Relaxed surfaces of Sr2BeSiF2 (P63/mmc)

Miller indices refer to the conventional cell with roughly a = 4.0 Å, c = 15.8 Å. A slab's termination, or an adsorbate's site, needn't be the most stable one. Unless it was free, the lattice is the bulk crystal's, which may come from another functional.

A (0001) slab (2 Be, 4 F, 2 Si and 4 Sr atoms), relaxed in r2SCAN+rVV10:
12
Lattice="4.0416 0 0 -2.0208 3.5001 0 0 0 29.6743" pbc="T T F"
F 0 2.333 7.726
Sr 2.021 1.167 8.589
Si 0 0 10.861
Be 0 2.333 10.852
Sr 2.021 1.167 13.13
F 0 2.333 14.025
F 2.021 1.167 15.649
Sr 0 2.333 16.545
Si 0 0 18.813
Be 2.021 1.167 18.823
Sr 0 2.333 21.085
F 2.021 1.167 21.949

A (10-12) slab (8 Be, 16 F, 8 Si and 16 Sr atoms), relaxed in r2SCAN+rVV10:
48
Lattice="4.0416 0 0 0 17.3727 0 0 0 27.4534" pbc="T T F"
Sr 2.021 5.036 7.783
Be 0 2.473 8.141
F 0 14.672 8.144
Sr 2.021 13.412 8.746
F 2.021 7.166 8.801
Si 2.021 2.075 8.932
F 0 5.39 9.107
Si 0 10.909 9.106
Sr 0 16.88 9.145
F 2.021 15.706 9.849
Sr 0 7.861 9.926
Be 2.021 10.442 9.876
Sr 0 3.795 10.983
Be 2.021 1.205 11.141
F 2.021 13.373 11.292
F 0 6.111 11.866
Sr 0 12.089 11.954
Si 2.021 9.485 12.086
Si 0 0.788 12.176
F 2.021 4.145 12.358
Sr 2.021 15.606 12.354
F 0 14.364 13.01
Be 0 9.046 13.086
Sr 2.021 6.504 13.255
Sr 2.021 2.407 14.199
F 0 11.919 14.443
Be 0 17.238 14.367
F 2.021 4.766 15.096
Sr 2.021 10.677 15.1
Si 0 8.122 15.277
Si 2.021 16.798 15.367
Sr 0 14.195 15.499
F 0 2.799 15.587
F 2.021 12.91 16.162
Be 2.021 7.705 16.312
Sr 0 5.115 16.47
Sr 0 1.05 17.528
F 2.021 10.577 17.605
Be 2.021 15.841 17.577
F 0 3.521 18.346
Sr 0 9.403 18.309
Si 0 15.374 18.347
Si 2.021 6.835 18.522
F 2.021 1.745 18.652
Sr 2.021 12.872 18.708
Be 0 6.438 19.313
F 0 11.612 19.309
Sr 2.021 3.874 19.67

A (21-31) slab (16 Be, 32 F, 16 Si and 32 Sr atoms), relaxed in r2SCAN+rVV10 with the first 37 atoms held:
96
Lattice="10.6931 0 0 3.819 15.9549 0 0 0 26.4181" pbc="T T F"
Sr 1.528 1.335 11.279
Sr 7.638 13.852 11.435
F 3.819 0.408 11.644
Sr 1.528 5.856 11.655
Si 9.929 11.555 11.687
Be 3.819 3.559 11.906
F 12.221 8.367 11.864
Be 12.221 11.518 12.126
F 3.819 6.71 12.169
Si 6.11 3.523 12.346
Sr 3.819 9.221 12.378
F 12.221 14.67 12.388
Sr 8.402 1.225 12.597
Sr 3.819 13.742 12.754
F 10.693 0.298 12.963
Sr 8.402 5.746 12.973
Si 6.11 11.445 13.005
Be 10.693 3.449 13.225
F 8.402 8.257 13.182
Be 8.402 11.409 13.445
F 10.693 6.601 13.487
Si 2.291 3.413 13.664
Sr 10.693 9.111 13.696
F 8.402 14.56 13.707
Sr 4.583 1.116 13.916
Sr 10.693 13.633 14.072
F 6.874 0.188 14.281
Sr 4.583 5.637 14.292
Si 12.984 11.335 14.324
Be 6.874 3.34 14.543
F 4.583 8.148 14.501
F 6.874 6.491 14.805
Be 4.583 11.299 14.763
Si 9.166 3.303 14.983
Sr 6.874 9.002 15.014
F 4.583 14.45 15.025
Sr 0.764 1.006 15.234
Sr 2.468 6.285 7.79
F 2.269 8.68 7.901
F 4.523 7.197 8.326
Be 4.83 3.777 8.397
Si 6.935 3.765 8.394
F 12.975 14.991 8.392
Sr 4.497 9.645 8.485
Sr 9.209 1.491 8.596
Sr 4.509 14.05 8.869
Sr 9.12 6.025 9.022
Si 6.783 11.763 9.043
F 0.641 0.53 9.138
F 11.528 6.849 9.436
F 9.286 8.387 9.426
Be 11.556 3.769 9.507
Si 3.04 3.765 9.631
Sr 11.45 9.415 9.685
Be 8.735 11.691 9.821
Sr 5.424 1.335 10.034
Sr 11.503 13.967 10.047
F 9.321 14.913 10.002
F 7.773 0.528 10.308
Sr 5.37 6.035 10.33
Si 3.034 11.656 10.399
Be 7.588 3.646 10.583
F 5.33 8.505 10.552
F 7.637 6.755 10.847
Be 5.343 11.615 10.851
Si 9.918 3.647 10.974
Sr 7.623 9.249 11.021
F 5.341 14.761 11.083
Sr 6.851 13.669 15.424
F 3.07 0.151 15.583
Sr 11.509 5.623 15.735
Si 9.195 11.251 15.669
F 11.374 8.141 15.848
Be 3.11 3.287 15.91
F 2.985 6.527 15.874
Be 11.499 11.207 16.11
Si 5.414 3.195 16.235
Sr 3.023 8.86 16.294
F 11.317 14.33 16.349
Sr 7.598 0.897 16.621
F 13.577 15.876 16.609
Sr 13.673 13.507 16.651
Be 10.323 3.157 16.854
Sr 7.649 5.486 16.911
Be 7.429 11.17 16.948
F 7.688 7.925 17.043
Si 5.298 11.163 16.989
F 9.847 6.385 17.356
Si 1.584 3.01 17.534
F 7.799 14.416 17.538
Sr 9.878 8.774 17.664
Sr 3.942 0.901 17.842
Sr 9.907 13.41 18.066
Si 12.117 11.048 18.283
Be 3.548 11.053 18.277
F 9.985 15.849 18.308

A (11-20) slab (12 Be, 24 F, 12 Si and 24 Sr atoms), relaxed in r2SCAN+rVV10:
72
Lattice="7.0003 0 0 0 15.8999 0 0 0 25.504" pbc="T T F"
Sr 5.903 1.689 7.728
Si 3.63 3.975 7.725
Sr 5.903 6.261 7.728
Sr 1.097 9.639 7.728
Si 3.37 11.925 7.725
Sr 1.097 14.211 7.728
F 1.127 0.731 7.797
F 1.127 7.219 7.797
F 5.873 8.681 7.797
F 5.873 15.169 7.797
Be 1.554 3.975 8.118
Be 5.446 11.925 8.118
F 4.713 0.849 9.734
Sr 2.384 1.63 9.685
Si 0.026 3.975 9.712
Be 4.678 3.975 9.734
Sr 2.384 6.32 9.685
F 4.713 7.101 9.734
F 2.288 8.799 9.734
Sr 4.616 9.58 9.685
Be 2.322 11.925 9.734
Si 6.974 11.925 9.712
Sr 4.616 14.27 9.685
F 2.288 15.051 9.734
F 1.185 0.805 11.741
Be 1.245 3.975 11.732
F 1.185 7.145 11.741
F 5.815 8.755 11.741
Be 5.756 11.925 11.732
F 5.815 15.095 11.741
Sr 5.867 1.706 11.759
Si 3.54 3.975 11.763
Sr 5.867 6.244 11.759
Sr 1.134 9.656 11.759
Si 3.461 11.925 11.763
Sr 1.134 14.194 11.759
Sr 2.366 1.706 13.746
Si 0.04 3.975 13.741
Sr 2.366 6.244 13.746
Sr 4.634 9.656 13.746
Si 6.961 11.925 13.741
Sr 4.634 14.194 13.746
F 4.685 0.805 13.763
Be 4.745 3.975 13.772
F 4.685 7.145 13.763
F 2.315 8.755 13.763
Be 2.256 11.925 13.772
F 2.315 15.095 13.763
F 1.212 0.849 15.77
Sr 5.885 1.63 15.819
Be 1.178 3.975 15.77
Si 3.526 3.975 15.792
Sr 5.885 6.32 15.819
F 1.212 7.101 15.77
F 5.788 8.799 15.77
Sr 1.116 9.58 15.819
Si 3.474 11.925 15.792
Be 5.822 11.925 15.77
Sr 1.116 14.27 15.819
F 5.788 15.051 15.77
Be 5.054 3.975 17.386
Be 1.946 11.925 17.386
F 4.627 0.731 17.707
F 4.627 7.219 17.707
F 2.373 8.681 17.707
F 2.373 15.169 17.707
Sr 2.403 1.689 17.776
Si 0.13 3.975 17.779
Sr 2.403 6.261 17.776
Sr 4.597 9.639 17.776
Si 6.87 11.925 17.779
Sr 4.597 14.211 17.776

A (10-13) slab (8 Be, 16 F, 8 Si and 16 Sr atoms), relaxed in r2SCAN+rVV10:
48
Lattice="4.0416 0 0 2.0208 19.0543 0 0 0 27.1605" pbc="T T F"
F 4.042 13.668 8.307
Si 4.042 9.711 8.686
Sr 2.021 12.296 8.677
F 2.021 4.894 8.817
Be 4.042 19.032 9.104
Sr 4.042 2.821 9.319
Sr 4.042 6.595 9.275
Be 2.021 9.143 9.433
Sr 4.042 15.81 9.52
Si 2.021 18.527 9.744
F 2.021 14.537 10.046
F 2.021 2.735 10.772
F 4.042 4.648 10.865
F 2.021 11.937 11.164
Si 2.021 7.929 11.502
Sr 4.042 10.534 11.681
Be 2.021 17.201 11.759
Sr 2.021 0.714 12.137
Sr 2.021 4.838 12.179
Be 4.042 7.346 12.46
Sr 2.021 14.013 12.504
Si 4.042 16.587 12.688
F 4.042 12.665 13.023
F 4.042 0.842 13.542
F 2.021 2.781 13.619
F 4.042 10.012 14.137
Si 4.042 6.091 14.473
Sr 2.021 8.665 14.656
Be 4.042 15.332 14.701
Sr 4.042 2.909 15.024
Sr 2.021 17.839 14.981
Be 2.021 5.477 15.402
Sr 4.042 12.143 15.479
Si 2.021 14.749 15.658
F 2.021 10.74 15.997
F 4.042 18.03 16.296
F 4.042 0.889 16.389
F 2.021 8.141 17.114
Si 2.021 4.151 17.417
Sr 4.042 6.868 17.64
Be 2.021 13.535 17.727
Sr 2.021 0.803 17.842
Sr 4.042 16.083 17.886
Be 4.042 3.646 18.056
F 2.021 17.784 18.343
Sr 2.021 10.381 18.484
Si 4.042 12.967 18.475
F 4.042 9.01 18.853

A (10-11) slab (16 Be, 32 F, 16 Si and 32 Sr atoms), relaxed in r2SCAN+rVV10 with the first 34 atoms held:
96
Lattice="8.0832 0 0 2.0208 16.2806 0 0 0 29.0732" pbc="T T F"
Sr 4.042 16.192 12.23
Sr 8.083 16.192 12.23
Sr 2.021 12.607 12.635
Sr 6.062 12.607 12.635
Sr 2.021 4.342 13.205
Sr 6.062 4.342 13.205
F 2.021 15.068 13.177
F 6.062 15.068 13.177
Si 4.042 10.141 13.287
Si 8.083 10.141 13.287
F 2.021 6.802 13.747
F 6.062 6.802 13.747
Be 4.042 1.875 13.857
Be 8.083 1.875 13.857
Be 2.021 9.89 14.426
Be 6.062 9.89 14.426
F 4.042 4.964 14.537
F 8.083 4.964 14.537
Si 2.021 1.625 14.996
Si 6.062 1.625 14.996
Sr 4.042 7.424 15.078
Sr 8.083 7.424 15.078
F 2.021 12.979 15.106
F 6.062 12.979 15.106
Sr 2.021 15.439 15.648
Sr 6.062 15.439 15.648
Sr 4.042 11.855 16.054
Sr 8.083 11.855 16.054
Sr 4.042 3.589 16.623
Sr 8.083 3.589 16.623
F 4.042 14.315 16.595
F 8.083 14.315 16.595
Si 2.021 9.389 16.705
Si 6.062 9.389 16.705
F 2.028 8.108 7.496
Sr 3.905 9.176 8.291
Sr 8.218 9.154 8.286
F 2.026 14.54 8.302
Si 2.456 3.047 8.374
Si 5.624 3.083 8.356
F 6.067 14.391 8.362
Sr 8.093 0.765 8.743
Sr 4.049 0.502 8.859
Sr 4.009 13.41 9.162
Sr 8.123 13.414 9.161
Sr 8.091 4.922 9.624
F 3.997 15.774 9.803
F 8.143 15.786 9.8
Sr 4.03 5.143 9.897
Si 6.065 10.849 9.882
Si 2.018 10.931 9.95
F 8.084 7.496 10.05
F 4.028 7.605 10.164
Be 2.068 2.595 10.503
Be 6.011 2.616 10.495
Be 4.048 10.651 11.03
Be 8.076 10.659 11.024
F 1.95 5.749 11.159
F 6.119 5.747 11.152
Si 8.08 2.365 11.602
Sr 1.989 8.148 11.601
Sr 6.089 8.148 11.585
Si 4.042 2.352 11.653
F 4.051 13.705 11.667
F 8.074 13.71 11.666
F 4.089 6.081 17.132
Be 6.043 1.096 17.215
F 8.034 6.075 17.153
Be 1.97 1.133 17.254
F 6.089 4.114 17.817
Be 4.069 9.146 17.831
Be 8.051 9.144 17.83
F 2.046 4.355 17.973
Si 8.007 0.802 18.329
Sr 2.016 6.763 18.294
Si 4.005 0.828 18.4
F 4.015 12.209 18.514
F 8.085 12.241 18.505
Sr 6.046 6.391 18.661
Sr 4.018 14.591 19.121
Sr 8.067 14.661 19.095
Sr 2.001 11.162 19.447
Sr 6.062 11.19 19.399
Be 1.606 1.289 19.516
F 4.441 4.745 19.818
F 1.987 13.56 19.932
F 6.06 13.568 19.91
Sr 6.136 2.925 19.954
F 7.923 4.557 19.999
Si 4.033 8.678 20.162
Si 8.078 8.673 20.159
Be 3.431 1.425 20.434
Sr 2.194 4.054 20.382
Be 2.015 8.413 20.846
Be 6.056 8.531 20.842
F 4.159 2.372 21.37

A (21-32) slab (16 Be, 32 F, 16 Si and 32 Sr atoms), relaxed in r2SCAN+rVV10:
96
Lattice="10.6931 0 0 -3.0552 16.1186 0 0 0 25.5302" pbc="T T F"
Sr 2.57 6.151 7.813
F 6.063 15.015 7.765
Sr -2.399 13.969 8.14
Sr 9.213 1.295 8.212
Be 4.862 3.625 8.198
Si 6.967 3.602 8.191
F 2.411 8.449 8.212
Si -0.027 11.885 8.294
F 4.657 7.004 8.381
F 0.642 0.281 8.629
Sr 4.581 9.442 8.731
Sr 9.11 5.793 9.021
Be 1.89 11.671 9.059
Sr 4.612 13.854 9.346
Be 0.921 3.51 9.429
F 0.802 6.511 9.395
Si 3.082 3.513 9.452
Si 6.825 11.565 9.538
F 2.466 14.854 9.549
F -1.487 8.092 9.559
Sr 5.438 1.082 9.658
F 7.795 0.244 9.845
Sr 0.663 9.089 9.8
Be -1.567 11.453 9.899
Sr 5.413 5.724 10.336
Be 7.619 3.302 10.368
F -1.565 14.564 10.463
F 5.348 8.18 10.743
Sr 1.52 0.869 10.825
Si 9.933 3.279 10.782
Sr 0.719 13.733 10.773
F 7.655 6.403 10.916
Si 3.085 11.298 10.873
F 3.774 0.079 11.205
Sr 7.661 8.956 11.212
Be 5.392 11.277 11.245
Be 3.849 3.137 11.721
Sr 1.557 5.479 11.69
F 5.299 14.379 11.729
F 1.496 7.907 11.95
Sr 7.61 13.398 12.005
Si 6.127 3.041 12.086
Si -0.781 11.074 12.135
Sr 8.418 0.697 12.202
F 3.843 6.261 12.203
F 7.63 15.883 12.425
Be 1.443 11.026 12.501
Sr 3.806 8.728 12.581
Sr 8.415 5.219 12.949
Be 0.085 2.921 13.029
F 1.535 14.183 13.105
F 8.378 7.686 13.327
Sr 3.803 13.25 13.328
Si 2.308 2.873 13.396
Si 6.093 10.906 13.445
Sr 4.611 0.549 13.526
F 0.031 6.04 13.58
Sr -0.03 8.468 13.84
Be 8.372 10.81 13.809
F 3.867 15.686 13.802
Be 6.828 2.67 14.285
Sr 4.56 4.991 14.318
F -2.247 13.868 14.325
F 4.565 7.544 14.614
Si 9.136 2.649 14.658
Si 2.288 10.668 14.748
Sr 0.007 13.078 14.705
Sr 0.809 0.214 14.757
F 6.872 5.767 14.787
F 0.037 15.502 15.067
Sr 6.807 8.223 15.194
Be 4.602 10.645 15.162
Be 3.095 2.494 15.631
Sr 0.864 4.858 15.73
F 4.426 13.703 15.686
Sr 6.783 12.865 15.872
Si 5.396 2.382 15.992
F 3.015 5.855 15.972
F 6.7 15.211 15.981
F 0.726 7.436 16.135
Si -1.554 10.434 16.078
Be 0.606 10.437 16.101
Sr 7.608 0.093 16.184
Be -0.363 2.276 16.472
Sr 3.111 8.154 16.509
Sr 7.639 4.505 16.799
F 0.885 13.666 16.901
F 7.564 6.943 17.149
Si 1.555 2.062 17.236
F -0.884 5.498 17.318
Si 5.254 10.345 17.339
Be 7.359 10.322 17.332
Sr 3.008 12.652 17.318
Sr 0.871 16.096 17.39
Sr -1.042 7.796 17.718
F 3.103 15.05 17.765

A (21-33) slab (18 Be, 36 F, 18 Si and 36 Sr atoms), relaxed in r2SCAN+rVV10 with the first 43 atoms held:
108
Lattice="10.6931 0 0 0.7638 16.3878 0 0 0 27.4697" pbc="T T F"
Si 6.11 10.288 11.641
F 1.528 13.57 11.551
Sr 3.819 12.596 11.762
Be 6.874 2.041 11.854
Sr 10.693 7.874 11.947
Sr 4.583 4.349 11.976
Be 8.402 10.182 12.068
Sr 1.528 16.015 12.161
Si 9.166 1.934 12.282
F 3.819 15.04 12.372
F 6.874 5.109 12.62
F 4.583 6.793 12.586
F 8.402 13.25 12.834
Si 2.291 9.968 12.924
Sr 10.693 12.276 13.046
Be 3.055 1.721 13.138
Sr 6.874 7.554 13.23
Sr 0.764 4.028 13.259
Be 4.583 9.861 13.352
Sr 8.402 15.694 13.444
Si 5.347 1.614 13.566
F 10.693 14.72 13.656
F 3.055 4.789 13.904
F 0.764 6.473 13.87
F 4.583 12.929 14.118
Si 9.166 9.648 14.208
Sr 6.874 11.955 14.329
Be 9.929 1.4 14.422
Sr 7.638 3.708 14.543
Sr 3.055 7.233 14.514
Be 0.764 9.541 14.635
Sr 4.583 15.374 14.728
Si 1.528 1.294 14.849
F 6.874 14.4 14.939
F 9.929 4.468 15.187
F 7.638 6.152 15.153
F 0.764 12.609 15.401
Si 5.347 9.327 15.491
Sr 3.055 11.635 15.613
Be 6.11 1.08 15.705
Sr 3.819 3.388 15.827
Sr 9.929 6.913 15.798
Be 7.638 9.22 15.919
F 2.153 14.518 7.636
Sr 4.275 13.539 8.023
Sr 1.472 0.535 8.285
Sr 5.551 5.344 8.251
Si 9.945 2.784 8.439
Be 7.85 2.796 8.464
F 4.348 15.84 8.651
F 7.66 6.153 8.86
F 5.43 7.616 8.86
F 9.146 14.187 9.014
Si 3.026 11.003 9.12
Sr 0.672 13.162 9.138
Sr 1.449 4.913 9.408
Sr 7.625 8.557 9.417
Be 3.882 2.605 9.516
Sr 8.444 0.131 9.647
Si 6.067 2.57 9.674
Be 4.996 10.741 9.805
F 0.798 15.63 9.802
F 3.842 5.616 9.919
F 1.563 7.16 10.196
F 5.419 13.84 10.165
Si 9.895 10.609 10.406
Sr 3.717 8.119 10.543
Sr 7.703 12.882 10.474
Be 10.633 2.323 10.569
Sr 8.435 4.741 10.703
Be 1.445 10.476 10.784
Sr 5.35 16.255 10.844
Si 2.262 2.249 10.954
F 7.625 15.33 11.106
F 8.388 7.155 11.32
F 10.67 5.367 11.355
Sr 0.788 14.983 16.002
Si 8.374 1.008 16.094
F 3.064 14.116 16.158
F 6.12 4.101 16.425
F 3.843 5.875 16.377
F 7.524 12.265 16.704
Si 1.554 9.007 16.766
Sr 9.86 11.435 16.834
Be 2.377 0.822 17.066
Sr 6.053 6.529 17.052
Be 3.845 8.94 17.237
F 9.772 13.759 17.229
Si 4.633 0.667 17.324
Sr 10.768 3.177 17.257
Sr 7.597 14.725 17.347
F 2.225 4.134 17.512
F 3.861 12.221 17.828
Be 9.54 0.537 17.882
F 10.633 5.682 17.951
Si 8.431 8.746 18.122
Be 10.583 8.794 18.09
Sr 5.923 11.164 18.247
Sr 6.873 2.709 18.341
Sr 2.366 6.369 18.313
Sr 3.879 14.528 18.53
Si 0.802 0.325 18.551
F 6.096 13.544 18.828
F 9.048 3.659 18.943
F 6.813 5.076 18.873
Si 4.557 8.339 19.292
Be 6.623 8.456 19.289
Sr 8.852 5.924 19.54

A (10-15) slab (20 Be, 40 F, 20 Si and 40 Sr atoms), relaxed in r2SCAN+rVV10:
120
Lattice="8.0832 0 0 2.0208 23.6449 0 0 0 26.211" pbc="T T F"
Sr 4.054 4.867 7.9
Sr 8.096 4.867 7.9
Si 4.054 7.912 7.953
Si 8.096 7.912 7.953
F 4.054 14.711 8.149
F 8.096 14.711 8.149
Sr 2.033 15.982 8.161
Sr 6.075 15.982 8.161
F 2.033 22.889 8.341
F 6.075 22.889 8.341
Be 2.034 19.025 8.383
Be 6.075 19.025 8.383
Be 2.033 7.124 8.523
Be 6.075 7.124 8.523
F 4.054 2.53 8.607
F 8.096 2.53 8.607
Sr 2.033 10.328 8.622
Sr 6.075 10.328 8.622
F 4.054 11.686 8.638
F 8.096 11.686 8.638
Si 4.054 18.488 8.851
Si 8.096 18.488 8.851
Sr 4.054 21.855 9.034
Sr 8.096 21.855 9.034
Sr 2.033 2.185 9.969
Sr 6.075 2.185 9.969
Si 2.033 5.341 10.209
Si 6.075 5.341 10.209
Sr 4.054 13.429 10.331
Sr 8.096 13.429 10.331
F 2.033 12.077 10.546
F 6.075 12.077 10.546
Be 4.054 16.757 10.563
Be 8.096 16.757 10.563
F 2.033 21.451 10.681
F 6.075 21.451 10.681
F 2.033 9.291 10.94
F 6.075 9.291 10.94
F 4.054 23.512 10.873
F 8.096 23.512 10.873
Be 4.054 4.516 10.992
Be 8.096 4.516 10.992
Sr 4.054 7.828 11.058
Sr 8.096 7.828 11.058
Si 2.033 15.943 11.315
Si 6.075 15.943 11.315
Sr 2.033 19.203 11.483
Sr 6.075 19.203 11.483
Sr 2.033 23.24 12.344
Sr 6.075 23.24 12.344
Si 4.054 2.811 12.557
Si 8.096 2.811 12.557
Sr 2.033 10.952 12.764
Sr 6.075 10.952 12.764
F 4.054 18.952 12.829
F 8.096 18.952 12.829
F 4.054 9.519 12.923
F 8.096 9.519 12.923
Be 2.033 14.208 12.888
Be 6.075 14.208 12.888
Be 2.033 1.983 13.312
Be 6.075 1.983 13.312
F 4.054 6.672 13.278
F 8.096 6.672 13.278
Sr 2.033 5.239 13.436
Sr 6.075 5.239 13.436
F 2.033 20.884 13.372
F 6.075 20.884 13.372
Si 4.054 13.38 13.643
Si 8.096 13.38 13.643
Sr 4.054 16.597 13.856
Sr 8.096 16.597 13.856
Sr 4.054 20.634 14.717
Sr 8.096 20.634 14.717
Si 2.033 0.249 14.885
Si 6.075 0.249 14.885
Sr 4.054 8.364 15.143
Sr 8.096 8.364 15.143
Be 4.054 11.676 15.208
Be 8.096 11.676 15.208
F 2.033 6.901 15.26
F 6.075 6.901 15.26
F 2.033 16.325 15.328
F 6.075 16.325 15.328
F 4.054 18.385 15.52
F 8.095 18.385 15.52
Be 2.033 23.079 15.638
Be 6.075 23.079 15.638
F 2.033 4.115 15.654
F 6.075 4.115 15.654
Sr 4.054 2.763 15.869
Sr 8.096 2.763 15.869
Si 2.033 10.85 15.992
Si 6.075 10.85 15.992
Sr 2.033 14.006 16.231
Sr 6.075 14.006 16.231
Sr 2.033 17.982 17.166
Sr 6.075 17.982 17.166
Si 2.033 21.349 17.349
Si 6.074 21.349 17.349
F 4.054 4.506 17.562
F 8.096 4.506 17.562
Sr 2.033 5.863 17.578
Sr 6.075 5.863 17.578
F 4.054 13.662 17.593
F 8.096 13.662 17.593
Be 2.033 9.068 17.677
Be 6.075 9.068 17.677
Be 4.054 20.812 17.817
Be 8.095 20.812 17.817
F 4.054 16.948 17.859
F 8.096 16.948 17.859
Sr 2.033 0.21 18.039
Sr 6.075 0.21 18.039
F 4.054 1.48 18.051
F 8.096 1.48 18.051
Si 4.054 8.279 18.247
Si 8.096 8.279 18.247
Sr 4.054 11.325 18.3
Sr 8.096 11.325 18.3

A (21-33) slab (18 Be, 36 F, 18 Si and 36 Sr atoms), relaxed in r2SCAN+rVV10:
108
Lattice="10.6931 0 0 0.7638 16.3878 0 0 0 26.9178" pbc="T T F"
F 2.248 14.463 7.84
F 2.655 6.466 7.938
Si 6.86 11.249 8.141
Sr 4.482 13.403 8.144
Sr 1.296 8.784 8.298
Sr 5.039 5.564 8.408
Sr 1.551 0.464 8.456
Be 7.867 2.818 8.599
Si 9.982 2.793 8.612
Be 8.827 10.918 8.751
F 4.44 15.779 8.785
F 7.283 6.054 9.107
F 5.224 7.734 9.147
Sr 0.787 13.203 9.323
Si 3.049 10.941 9.43
Sr 1.49 4.994 9.52
F 9.331 14.206 9.519
Sr 7.456 8.442 9.607
Be 5.305 10.754 9.726
Be 3.932 2.572 9.839
Si 6.073 2.606 9.82
Sr 8.472 0.157 9.854
F 0.892 15.672 9.995
F 1.454 7.404 10.236
F 3.732 5.704 10.426
F 5.337 13.807 10.481
Si 10.002 10.483 10.561
Be 10.642 2.327 10.742
Sr 7.645 12.933 10.677
Sr 8.4 4.751 10.831
Sr 3.785 8.195 10.952
Sr 5.344 16.216 10.996
Si 2.248 2.245 11.139
Be 1.557 10.482 11.056
F 7.604 15.38 11.332
F 10.712 5.424 11.487
F 8.402 7.122 11.549
F 1.489 13.562 11.739
Si 6.126 10.255 11.941
Be 6.882 2.044 12.044
Sr 3.806 12.581 11.993
Sr 4.628 4.384 12.247
Sr 10.673 7.856 12.164
Be 8.404 10.151 12.286
Sr 1.524 15.977 12.371
Si 9.149 1.92 12.465
F 3.815 15.03 12.555
F 6.912 5.128 12.831
F 4.623 6.796 12.868
F 8.412 13.252 13.056
Si 2.285 9.963 13.228
Sr 10.694 12.288 13.242
Be 3.087 1.713 13.309
Sr 0.735 4.033 13.425
Sr 6.903 7.549 13.492
Be 4.551 9.869 13.609
Si 5.353 1.619 13.69
Sr 8.401 15.682 13.676
F 10.683 14.718 13.862
F 3.015 4.786 14.05
F 0.726 6.454 14.086
F 4.587 12.94 14.363
Si 9.182 9.662 14.453
Sr 6.878 11.993 14.547
Be 9.927 1.431 14.632
Sr 3.01 7.198 14.671
Sr 7.658 3.726 14.754
Be 0.756 9.538 14.873
Sr 4.595 15.389 14.925
Si 1.512 1.327 14.976
F 6.913 14.408 15.179
F 9.929 4.46 15.369
F 7.619 6.158 15.431
F 0.798 12.59 15.586
Si 5.39 9.337 15.779
Be 6.081 1.1 15.862
Sr 3.058 11.754 15.922
Sr 3.853 3.387 15.965
Sr 9.931 6.831 16.087
Be 7.689 9.255 16.176
Sr 0.757 15.037 16.241
Si 8.329 1.099 16.357
F 3.065 14.163 16.437
F 3.906 5.878 16.492
F 6.184 4.178 16.682
F 7.51 12.298 16.923
Si 1.565 8.976 17.098
Be 3.706 9.01 17.079
Sr 9.859 11.425 17.064
Be 2.333 0.828 17.192
Sr 0.182 3.14 17.31
Sr 6.148 6.588 17.398
F 9.764 13.764 17.399
Si 4.589 0.641 17.488
Sr 7.614 14.767 17.595
F 2.414 3.848 17.771
F 0.355 5.528 17.811
F 3.961 12.191 18.133
Be 9.504 0.664 18.167
Si 8.349 8.788 18.306
Be 10.464 8.764 18.318
Sr 2.599 6.018 18.51
Sr 6.087 11.118 18.461
Sr 6.341 2.798 18.62
Si 0.778 0.333 18.777
Sr 3.919 14.567 18.774
F 4.983 5.116 18.98
F 6.154 13.507 19.078

A (11-24) slab (12 Be, 24 F, 12 Si and 24 Sr atoms), relaxed in r2SCAN+rVV10:
72
Lattice="7.0003 0 0 0 17.8367 0 0 0 25.9538" pbc="T T F"
Sr 6.077 2.715 7.828
Sr 0.923 11.633 7.828
F 1.29 3.535 8.052
F 5.71 12.453 8.052
Si 0.021 8.822 8.524
Si 6.98 17.741 8.524
F 5.997 4.785 8.947
Be 2.08 8.57 8.901
F 1.004 13.703 8.947
Be 4.92 17.489 8.901
Sr 1.139 5.77 9.197
Sr 5.862 14.689 9.197
Sr 2.312 1.846 9.514
Sr 4.689 10.764 9.514
F 4.617 2.654 9.792
F 2.383 11.573 9.792
Be 5.875 7.847 10.276
Si 3.567 7.88 10.306
Be 1.126 16.766 10.276
Si 3.434 16.799 10.306
F 2.336 4.117 10.622
F 4.664 13.035 10.622
Sr 4.669 4.94 10.962
Sr 2.331 13.859 10.962
Sr 5.844 1.001 11.382
Sr 1.156 9.92 11.382
F 1.189 1.793 11.714
F 5.811 10.712 11.714
Si 0.034 6.944 12.074
Be 2.34 6.979 12.091
Be 4.66 15.897 12.091
Si 6.966 15.863 12.074
F 5.828 3.248 12.381
F 1.172 12.167 12.381
Sr 1.182 4.044 12.834
Sr 5.819 12.962 12.834
Sr 2.318 0.056 13.12
Sr 4.682 8.974 13.12
F 4.673 0.851 13.573
F 2.328 9.77 13.573
Be 5.84 6.04 13.862
Si 3.534 6.074 13.88
Be 1.16 14.958 13.862
Si 3.466 14.992 13.88
F 2.311 2.306 14.24
F 4.69 11.225 14.24
Sr 4.656 3.098 14.572
Sr 2.344 12.017 14.572
Sr 1.169 8.078 14.991
Sr 5.831 16.996 14.991
F 5.836 8.902 15.331
F 1.164 17.82 15.331
Si 0.067 5.138 15.648
Si 6.934 14.056 15.648
Be 2.375 5.171 15.678
Be 4.626 14.089 15.678
F 5.883 1.445 16.162
F 1.117 10.364 16.162
Sr 1.188 2.254 16.44
Sr 5.812 11.172 16.44
Sr 4.639 7.248 16.757
Sr 2.361 16.166 16.757
F 2.497 8.233 17.007
F 4.504 17.152 17.007
Be 5.58 4.448 17.053
Be 1.42 13.366 17.053
Si 3.521 4.196 17.43
Si 3.48 13.114 17.43
F 2.21 0.565 17.902
F 4.79 9.483 17.902
Sr 4.423 1.385 18.125
Sr 2.577 10.304 18.125
